Relaxed point defects in Ti3N2 (R-3c)

Each is one defect in a periodic cell, named by the atoms that it adds and removes. Nearby atoms may have rearranged, and its site needn't be the most stable one. Unless it was free, the lattice is the bulk crystal's, which may come from another functional.

One interstitial Co atom (CoN32Ti48), relaxed in r2SCAN with the lattice free:
81
Lattice="5.1974 9.0021 0 0 -18.0043 0 0 -30.0071 -9.6322" pbc="T T T"
N 2.6 -40.512 -9.576
N 0.025 -44.983 -9.527
N 0.016 -36.048 -9.527
N 2.561 -31.505 -9.527
Ti 0.602 -40.517 -8.47
Ti 3.603 -24.236 -8.47
Ti 3.595 -20.776 -8.47
Ti 0.947 -37.507 -8.415
Ti 3.458 -36.009 -8.437
Ti 0.874 -34.505 -8.437
Ti 3.468 -33.019 -8.437
Ti 0.832 -31.582 -8.415
Ti 3.395 -29.961 -8.432
Ti 0.945 -28.472 -8.432
Ti 3.459 -27.095 -8.432
Ti 0.823 -25.442 -8.415
Co 2.6 -22.508 -7.674
N 2.6 -34.511 -7.321
N 0.046 -29.985 -7.319
N 5.154 -29.984 -7.319
N 2.599 -25.56 -7.319
N 0.011 -33.057 -7.122
N 2.6 -28.51 -7.104
N 2.635 -19.476 -7.122
N 5.154 -14.992 -7.122
Ti 1.762 -33.065 -6.024
Ti 1.681 -30.006 -6.012
Ti 4.355 -28.557 -6.012
Ti 1.763 -26.965 -6.012
Ti 4.281 -25.528 -5.993
Ti 1.748 -24.037 -6.011
Ti 4.35 -22.482 -6.011
Ti 1.702 -21.006 -6.011
Ti 4.374 -19.542 -5.993
Ti 1.767 -17.955 -6.024
Ti 4.271 -16.504 -6.024
Ti 4.342 -13.452 -5.993
N 0.004 -26.999 -4.917
N 2.6 -22.508 -4.861
N 0.009 -18.015 -4.917
N 2.589 -13.509 -4.917
N 0.006 -30.008 -4.7
N 2.599 -25.514 -4.7
N 2.6 -16.507 -4.71
N 5.194 -12.002 -4.7
Ti 0.85 -25.562 -3.605
Ti 0.923 -22.509 -3.613
Ti 3.437 -21.055 -3.613
Ti 0.829 -19.466 -3.605
Ti 3.518 -18.008 -3.615
Ti 0.84 -16.551 -3.615
Ti 3.441 -14.961 -3.615
Ti 0.922 -13.494 -3.605
Ti 3.434 -12.053 -3.604
Ti 0.843 -10.455 -3.604
Ti 3.522 -9.009 -3.604
Ti 3.439 -5.956 -3.613
N 0 -24.017 -2.514
N 2.593 -19.502 -2.514
N 0.009 -15.003 -2.514
N 2.6 -10.505 -2.517
N 2.606 -13.507 -2.307
N 5.196 -8.999 -2.307
N 2.6 -4.504 -2.283
N 5.194 -0.008 -2.307
Ti 1.739 -18.045 -1.199
Ti 1.698 -14.993 -1.199
Ti 4.362 -13.589 -1.222
Ti 1.735 -11.946 -1.22
Ti 4.28 -10.534 -1.22
Ti 1.784 -9.036 -1.22
Ti 4.389 -7.438 -1.222
Ti 1.682 -6.002 -1.206
Ti 4.356 -4.55 -1.206
Ti 1.762 -2.96 -1.206
Ti 4.246 -1.487 -1.222
Ti 4.362 1.521 -1.199
N 2.605 -7.478 -0.131
N 0.022 -3.021 -0.131
N 5.173 -3.013 -0.131
N 2.6 1.498 -0.107
